Relaxed structures: I4/mcm Mo2B(001) on Fm-3m Cu(100)

2 cells of Mo2B(001) on 9 of Cu(100), with [110] along [011]; the film is strained by −3.2% and −3.2% in the plane and +2.6% along its normal. The learned potential PET-MAD placed the film on the substrate, for up to three pairs of terminations. DFT then relaxed up to 6 Å on each side of the interface, with the rest of the substrate held and the rest of the film rigid, and the same atoms of each slab alone.

The interface (20 B, 63 Cu and 40 Mo atoms), relaxed in r2SCAN+rVV10:
123
Lattice="7.5718 0 0 0 7.5718 0 0 0 38.4" pbc="T T F"
Cu 0 2.523 7.549
Cu 2.524 2.523 7.549
Cu 5.048 2.523 7.549
Cu 0 5.047 7.549
Cu 2.524 5.047 7.549
Cu 5.048 5.047 7.549
Cu 0 7.57 7.549
Cu 2.524 7.57 7.549
Cu 5.048 7.57 7.549
Cu 1.261 1.261 9.267
Cu 3.785 1.261 9.267
Cu 6.309 1.261 9.267
Cu 1.261 3.784 9.267
Cu 3.785 3.784 9.267
Cu 6.309 3.784 9.267
Cu 1.261 6.308 9.267
Cu 3.785 6.308 9.267
Cu 6.309 6.308 9.267
Cu 0.001 0.001 11.044
Cu 2.525 0.001 11.044
Cu 5.048 0.001 11.044
Cu 0.001 2.525 11.044
Cu 2.525 2.525 11.044
Cu 5.048 2.525 11.044
Cu 0.001 5.049 11.044
Cu 2.525 5.049 11.044
Cu 5.048 5.049 11.044
Cu 1.262 1.262 12.798
Cu 3.786 1.262 12.798
Cu 6.31 1.262 12.798
Cu 1.262 3.786 12.798
Cu 3.786 3.786 12.798
Cu 6.31 3.786 12.798
Cu 1.262 6.31 12.798
Cu 3.786 6.31 12.798
Cu 6.31 6.31 12.798
Cu 2.538 0.029 14.534
Cu 0.015 2.493 14.547
Cu 5.018 2.543 14.534
Cu 2.501 5.023 14.531
Cu 5.101 0.033 14.572
Cu 2.516 2.528 14.625
Cu 7.542 5.015 14.596
Cu 5.032 5.082 14.573
Cu 0.029 7.522 14.595
Cu 6.177 3.747 16.248
Cu 3.775 6.432 16.196
Cu 6.416 1.271 16.291
Cu 1.323 6.159 16.294
Cu 1.371 1.11 16.393
Cu 3.935 1.397 16.398
Cu 1.113 3.645 16.428
Cu 3.637 3.933 16.409
Cu 6.327 6.316 16.511
Cu 3.02 -0.001 18.18
Cu 2.543 2.534 18.184
Cu 5.001 2.96 18.241
Cu 7.152 4.506 18.248
Cu 4.521 5.504 18.18
Cu 0.015 2.027 18.266
Cu 0.465 7.076 18.275
Cu 5.507 0.507 18.374
Cu 2.013 4.978 18.379
B 1.699 1.036 19.529
B 5.611 4.786 19.692
Mo 3.789 1.588 20.39
Mo 1.184 3.098 20.425
Mo 3.627 4.148 20.445
Mo 7.279 0.462 20.514
Mo 6.239 2.861 20.536
Mo 2.326 6.582 20.47
Mo 4.886 6.732 20.531
Mo 7.506 5.504 20.57
B 1.767 1.061 21.403
B 5.548 4.802 21.542
B 5.517 1.035 21.885
B 1.782 4.816 21.887
Mo 3.574 0.429 22.882
Mo 7.505 1.644 22.904
Mo 2.365 2.844 22.875
Mo 4.927 2.988 22.904
Mo 7.384 4.209 22.922
Mo 3.722 5.421 22.902
Mo 6.154 6.656 22.921
Mo 1.166 6.789 22.905
B 5.54 1.038 23.946
B 1.77 4.813 23.939
B 1.761 1.037 24.324
B 5.547 4.817 24.321
Mo 3.723 1.638 25.347
Mo 1.155 2.997 25.348
Mo 7.509 5.423 25.347
Mo 4.941 6.782 25.348
Mo 7.371 0.431 25.351
Mo 6.149 2.857 25.352
Mo 3.585 4.217 25.351
Mo 2.363 6.643 25.352
B 1.761 1.034 26.377
B 5.547 4.82 26.377
B 5.545 1.034 26.759
B 1.759 4.82 26.759
Mo 3.586 0.435 27.789
Mo 7.507 1.631 27.79
Mo 2.357 2.858 27.79
Mo 4.947 2.994 27.79
Mo 7.372 4.221 27.789
Mo 3.721 5.417 27.79
Mo 6.143 6.644 27.79
Mo 1.161 6.78 27.79
B 5.546 1.033 28.817
B 1.76 4.819 28.817
B 1.759 1.034 29.152
B 5.545 4.82 29.152
Mo 7.359 0.444 30.18
Mo 3.731 1.615 30.178
Mo 6.13 2.85 30.178
Mo 1.172 3.004 30.18
Mo 3.573 4.23 30.18
Mo 7.516 5.401 30.178
Mo 2.345 6.635 30.178
Mo 4.958 6.79 30.18
B 1.756 1.032 30.925
B 5.542 4.818 30.925

The strained slab of I4/mcm Mo2B(001) alone (20 B and 40 Mo atoms), relaxed in r2SCAN+rVV10:
60
Lattice="7.5718 0 0 0 7.5718 0 0 0 25.6" pbc="T T F"
B 1.763 1.029 7.159
B 5.549 4.815 7.158
Mo 7.367 0.42 7.932
Mo 3.731 1.638 7.932
Mo 6.158 2.847 7.932
Mo 1.154 2.997 7.932
Mo 3.581 4.206 7.931
Mo 7.518 5.424 7.932
Mo 2.372 6.633 7.932
Mo 4.94 6.783 7.932
B 1.763 1.029 8.985
B 5.549 4.815 8.985
B 5.549 1.029 9.307
B 1.763 4.815 9.307
Mo 3.595 0.431 10.338
Mo 7.503 1.628 10.339
Mo 2.362 2.861 10.338
Mo 4.95 2.983 10.339
Mo 7.38 4.217 10.338
Mo 3.717 5.414 10.339
Mo 6.147 6.647 10.338
Mo 1.165 6.769 10.339
B 5.549 1.029 11.401
B 1.763 4.815 11.401
B 1.763 1.029 11.761
B 5.548 4.815 11.761
Mo 7.373 0.426 12.802
Mo 3.725 1.633 12.797
Mo 6.151 2.852 12.802
Mo 1.157 2.992 12.798
Mo 3.587 4.212 12.802
Mo 7.511 5.419 12.797
Mo 2.365 6.638 12.802
Mo 4.943 6.778 12.798
B 1.763 1.029 13.827
B 5.549 4.815 13.827
B 5.547 1.029 14.21
B 1.761 4.815 14.21
Mo 3.588 0.43 15.239
Mo 7.509 1.626 15.24
Mo 2.359 2.853 15.24
Mo 4.949 2.989 15.24
Mo 7.374 4.216 15.239
Mo 3.723 5.412 15.24
Mo 6.145 6.639 15.24
Mo 1.163 6.775 15.24
B 5.548 1.028 16.267
B 1.762 4.814 16.267
B 1.761 1.029 16.602
B 5.547 4.815 16.602
Mo 7.361 0.439 17.631
Mo 3.733 1.61 17.628
Mo 6.133 2.845 17.628
Mo 1.174 2.999 17.631
Mo 3.575 4.225 17.631
Mo 7.519 5.396 17.628
Mo 2.347 6.631 17.628
Mo 4.96 6.785 17.631
B 1.758 1.027 18.376
B 5.544 4.813 18.376

The interface (20 B, 63 Cu and 40 Mo atoms), relaxed in r2SCAN+rVV10:
123
Lattice="7.5718 0 0 0 7.5718 0 0 0 38.4" pbc="T T F"
Cu 0 2.523 7.594
Cu 2.524 2.523 7.594
Cu 5.048 2.523 7.594
Cu 0 5.047 7.594
Cu 2.524 5.047 7.594
Cu 5.048 5.047 7.594
Cu 0 7.57 7.594
Cu 2.524 7.57 7.594
Cu 5.048 7.57 7.594
Cu 1.261 1.261 9.312
Cu 3.785 1.261 9.312
Cu 6.309 1.261 9.312
Cu 1.261 3.784 9.312
Cu 3.785 3.784 9.312
Cu 6.309 3.784 9.312
Cu 1.261 6.308 9.312
Cu 3.785 6.308 9.312
Cu 6.309 6.308 9.312
Cu 0.001 0.001 11.09
Cu 2.525 0.001 11.09
Cu 5.048 0.001 11.09
Cu 0.001 2.525 11.09
Cu 2.525 2.525 11.09
Cu 5.048 2.525 11.09
Cu 0.001 5.049 11.09
Cu 2.525 5.049 11.09
Cu 5.048 5.049 11.09
Cu 1.262 1.262 12.844
Cu 3.786 1.262 12.844
Cu 6.31 1.262 12.844
Cu 1.262 3.786 12.844
Cu 3.786 3.786 12.844
Cu 6.31 3.786 12.844
Cu 1.262 6.31 12.844
Cu 3.786 6.31 12.844
Cu 6.31 6.31 12.844
Cu 5.068 0.011 14.614
Cu 7.57 0.001 14.638
Cu 0.012 2.504 14.616
Cu 2.538 2.504 14.615
Cu 5.069 2.537 14.617
Cu 2.506 5.035 14.616
Cu 5.036 5.068 14.617
Cu 7.561 5.069 14.613
Cu 2.502 7.56 14.614
Cu 3.844 1.255 16.326
Cu 1.261 3.729 16.327
Cu 6.321 3.848 16.33
Cu 3.725 6.315 16.331
Cu 1.308 1.19 16.438
Cu 6.382 1.31 16.442
Cu 3.791 3.784 16.403
Cu 1.185 6.263 16.435
Cu 6.261 6.387 16.44
Cu 4.985 0.218 18.198
Cu 2.748 2.307 18.177
Cu 0.228 2.576 18.194
Cu 5.271 2.74 18.177
Cu 2.319 4.833 18.173
Cu 7.362 5.008 18.194
Cu 4.841 5.26 18.173
Cu 2.554 7.351 18.191
Cu 7.564 0.009 18.383
Mo 1.717 3.332 20.347
Mo 5.88 4.264 20.348
Mo 3.333 5.881 20.344
Mo 4.266 1.719 20.352
Mo 1.844 0.764 20.457
Mo 6.833 1.844 20.461
Mo 0.766 5.755 20.454
Mo 5.753 6.831 20.459
B 3.797 3.8 21.296
B 0.013 0.011 21.583
B 3.798 0.012 21.746
B 0.013 3.798 21.746
Mo 5.733 0.624 22.839
Mo 0.625 1.863 22.839
Mo 3.188 1.978 22.804
Mo 5.617 3.188 22.804
Mo 1.978 4.408 22.804
Mo 4.408 5.617 22.804
Mo 6.972 5.733 22.838
Mo 1.863 6.971 22.838
B 3.798 0.012 23.894
B 0.012 3.798 23.894
B 0.012 0.012 24.214
B 3.798 3.798 24.233
Mo 1.967 0.633 25.277
Mo 4.405 1.838 25.27
Mo 6.963 1.967 25.278
Mo 1.838 3.191 25.27
Mo 5.759 4.406 25.27
Mo 0.634 5.63 25.278
Mo 3.191 5.759 25.27
Mo 5.63 6.963 25.278
B 0.013 0.013 26.317
B 3.799 3.798 26.317
B 3.797 0.013 26.634
B 0.011 3.799 26.634
Mo 5.735 0.602 27.716
Mo 0.601 1.862 27.716
Mo 3.208 1.949 27.716
Mo 5.649 3.209 27.717
Mo 1.949 4.387 27.716
Mo 4.387 5.648 27.716
Mo 6.994 5.734 27.716
Mo 1.863 6.995 27.717
B 3.799 0.012 28.906
B 0.013 3.797 28.906
B 0.013 0.013 29.013
B 3.799 3.799 29.013
Mo 1.911 0.612 30.127
Mo 4.399 1.9 30.125
Mo 6.983 1.913 30.128
Mo 1.9 3.197 30.127
Mo 5.697 4.398 30.127
Mo 0.613 5.686 30.125
Mo 3.197 5.699 30.128
Mo 5.686 6.983 30.127
B 0.013 0.011 30.897
B 3.798 0.011 30.897
B 0.012 3.797 30.897
B 3.799 3.797 30.897

The strained slab of I4/mcm Mo2B(001) alone (20 B and 40 Mo atoms), relaxed in r2SCAN+rVV10:
60
Lattice="7.5718 0 0 0 7.5718 0 0 0 24" pbc="T T F"
Mo 2.036 0.665 6.783
Mo 4.451 1.794 6.783
Mo 6.952 2.035 6.783
Mo 1.795 3.166 6.783
Mo 5.823 4.45 6.782
Mo 0.666 5.58 6.783
Mo 3.167 5.821 6.783
Mo 5.582 6.951 6.783
B 0.023 0.022 7.683
B 3.809 3.808 7.682
B 3.809 0.022 8.134
B 0.023 3.808 8.134
Mo 5.782 0.628 9.146
Mo 0.629 1.835 9.146
Mo 3.203 1.995 9.146
Mo 5.622 3.202 9.146
Mo 1.997 4.413 9.146
Mo 4.415 5.62 9.146
Mo 6.989 5.781 9.146
Mo 1.836 6.988 9.146
B 3.809 0.022 10.163
B 0.023 3.808 10.163
B 0.023 0.022 10.59
B 3.809 3.808 10.59
Mo 1.995 0.635 11.582
Mo 4.422 1.836 11.583
Mo 6.982 1.993 11.582
Mo 1.837 3.195 11.583
Mo 5.781 4.421 11.582
Mo 0.636 5.622 11.583
Mo 3.196 5.779 11.582
Mo 5.623 6.981 11.583
B 0.024 0.022 12.625
B 3.81 3.808 12.625
B 3.808 0.022 12.942
B 0.022 3.808 12.942
Mo 5.746 0.611 14.024
Mo 0.612 1.871 14.025
Mo 3.219 1.958 14.025
Mo 5.66 3.218 14.025
Mo 1.96 4.397 14.024
Mo 4.398 5.657 14.025
Mo 7.005 5.744 14.025
Mo 1.874 7.004 14.025
B 3.81 0.021 15.215
B 0.024 3.807 15.215
B 0.024 0.022 15.321
B 3.81 3.808 15.321
Mo 1.922 0.621 16.435
Mo 4.41 1.91 16.434
Mo 6.994 1.922 16.436
Mo 1.911 3.207 16.436
Mo 5.708 4.407 16.435
Mo 0.624 5.696 16.434
Mo 3.208 5.708 16.436
Mo 5.697 6.993 16.436
B 0.024 0.021 17.205
B 3.809 0.021 17.206
B 0.023 3.807 17.206
B 3.81 3.807 17.205

The interface (20 B, 63 Cu and 40 Mo atoms), relaxed in r2SCAN+rVV10:
123
Lattice="7.5718 0 0 0 7.5718 0 0 0 35.84" pbc="T T F"
Cu 0 2.523 6.607
Cu 2.524 2.523 6.607
Cu 5.048 2.523 6.607
Cu 0 5.047 6.607
Cu 2.524 5.047 6.607
Cu 5.048 5.047 6.607
Cu 0 7.57 6.607
Cu 2.524 7.57 6.607
Cu 5.048 7.57 6.607
Cu 1.261 1.261 8.325
Cu 3.785 1.261 8.325
Cu 6.309 1.261 8.325
Cu 1.261 3.784 8.325
Cu 3.785 3.784 8.325
Cu 6.309 3.784 8.325
Cu 1.261 6.308 8.325
Cu 3.785 6.308 8.325
Cu 6.309 6.308 8.325
Cu 0.001 0.001 10.102
Cu 2.525 0.001 10.102
Cu 5.048 0.001 10.102
Cu 0.001 2.525 10.102
Cu 2.525 2.525 10.102
Cu 5.048 2.525 10.102
Cu 0.001 5.049 10.102
Cu 2.525 5.049 10.102
Cu 5.048 5.049 10.102
Cu 1.262 1.262 11.856
Cu 3.786 1.262 11.856
Cu 6.31 1.262 11.856
Cu 1.262 3.786 11.856
Cu 3.786 3.786 11.856
Cu 6.31 3.786 11.856
Cu 1.262 6.31 11.856
Cu 3.786 6.31 11.856
Cu 6.31 6.31 11.856
Cu 7.558 0.029 13.6
Cu 2.483 2.505 13.637
Cu 5.018 2.512 13.599
Cu 7.551 2.566 13.633
Cu 2.545 5.004 13.638
Cu 0.045 5.071 13.633
Cu 5.072 5.062 13.6
Cu 2.536 7.545 13.6
Cu 5.045 0.002 13.69
Cu 1.15 1.257 15.33
Cu 3.799 3.672 15.346
Cu 6.302 3.895 15.324
Cu 1.373 6.325 15.34
Cu 3.614 1.152 15.445
Cu 6.195 1.434 15.441
Cu 3.884 6.143 15.438
Cu 6.476 6.414 15.432
Cu 1.258 3.791 15.567
Cu 5.056 7.554 17.063
Cu 7.508 0.473 17.27
Cu 4.562 2.443 17.3
Cu 5.487 5.096 17.259
Cu 2.587 7.123 17.288
Cu 2.088 2.096 17.375
Cu 7.108 2.949 17.376
Cu 2.944 4.647 17.371
Cu 0.391 5.502 17.37
B 1.24 3.806 18.382
B 1.246 0.026 18.779
B 5.026 3.803 18.779
B 5.025 0.037 18.988
Mo 3.135 0.676 19.676
Mo 5.679 1.919 19.686
Mo 0.623 1.974 19.674
Mo 3.076 3.193 19.674
Mo 6.976 4.431 19.671
Mo 1.862 5.647 19.672
Mo 4.383 5.708 19.655
Mo 6.918 6.951 19.665
B 1.24 0.024 20.753
B 5.024 3.818 20.753
B 5.027 0.022 20.901
B 1.24 3.812 21.064
Mo 6.958 0.625 22.083
Mo 1.844 1.86 22.096
Mo 4.426 1.958 22.084
Mo 6.859 3.21 22.095
Mo 3.193 4.417 22.095
Mo 5.626 5.667 22.08
Mo 0.637 5.765 22.093
Mo 3.095 6.997 22.082
B 1.241 3.813 23.146
B 5.027 0.026 23.188
B 1.24 0.026 23.503
B 5.026 3.813 23.503
Mo 3.203 0.63 24.531
Mo 5.629 1.85 24.535
Mo 0.635 1.989 24.532
Mo 3.065 3.209 24.535
Mo 6.989 4.416 24.531
Mo 1.843 5.636 24.535
Mo 4.421 5.775 24.532
Mo 6.851 6.995 24.535
B 1.241 0.027 25.561
B 5.027 3.813 25.561
B 5.025 0.025 25.952
B 1.239 3.811 25.952
Mo 7.005 0.621 26.961
Mo 1.835 1.832 26.962
Mo 4.43 2.006 26.962
Mo 6.833 3.216 26.962
Mo 3.219 4.407 26.961
Mo 5.621 5.618 26.962
Mo 0.644 5.791 26.962
Mo 3.047 7.002 26.962
B 5.026 0.026 27.948
B 1.24 3.812 27.948
B 1.236 0.026 28.556
B 5.022 3.812 28.556
Mo 3.283 0.661 29.315
Mo 5.66 1.768 29.318
Mo 0.596 2.071 29.314
Mo 2.979 3.171 29.315
Mo 7.069 4.447 29.315
Mo 1.874 5.553 29.318
Mo 4.382 5.857 29.314
Mo 6.765 6.957 29.315

The strained slab of I4/mcm Mo2B(001) alone (20 B and 40 Mo atoms), relaxed in r2SCAN+rVV10:
60
Lattice="7.5718 0 0 0 7.5718 0 0 0 24" pbc="T T F"
B 1.238 0.034 6.777
B 5.023 0.034 6.759
B 1.237 3.82 6.759
B 5.023 3.82 6.777
Mo 3.14 0.662 7.58
Mo 0.61 1.937 7.579
Mo 5.651 1.917 7.58
Mo 3.121 3.193 7.58
Mo 6.926 4.448 7.58
Mo 1.865 5.703 7.58
Mo 4.396 5.723 7.58
Mo 6.907 6.978 7.58
B 1.238 0.034 8.7
B 5.023 3.82 8.7
B 5.023 0.034 8.847
B 1.237 3.82 8.847
Mo 6.963 0.624 9.978
Mo 1.827 1.88 9.977
Mo 4.433 1.974 9.977
Mo 6.869 3.23 9.977
Mo 3.178 4.41 9.978
Mo 5.613 5.666 9.977
Mo 0.648 5.76 9.977
Mo 3.083 7.016 9.977
B 5.024 0.034 11.072
B 1.238 3.82 11.072
B 1.237 0.034 11.402
B 5.023 3.82 11.402
Mo 3.2 0.638 12.422
Mo 5.626 1.857 12.426
Mo 0.632 1.997 12.423
Mo 3.062 3.217 12.426
Mo 6.986 4.424 12.422
Mo 1.84 5.643 12.426
Mo 4.418 5.783 12.423
Mo 6.848 7.003 12.426
B 1.238 0.034 13.452
B 5.024 3.82 13.452
B 5.022 0.033 13.843
B 1.236 3.819 13.843
Mo 7.002 0.628 14.852
Mo 1.832 1.839 14.854
Mo 4.427 2.013 14.853
Mo 6.83 3.224 14.854
Mo 3.216 4.414 14.852
Mo 5.618 5.625 14.854
Mo 0.641 5.799 14.853
Mo 3.044 7.01 14.854
B 5.023 0.034 15.84
B 1.237 3.82 15.84
B 1.233 0.033 16.448
B 5.019 3.819 16.448
Mo 3.28 0.669 17.206
Mo 5.657 1.775 17.209
Mo 0.593 2.078 17.205
Mo 2.976 3.178 17.206
Mo 7.066 4.455 17.206
Mo 1.871 5.561 17.209
Mo 4.379 5.864 17.205
Mo 6.762 6.964 17.206
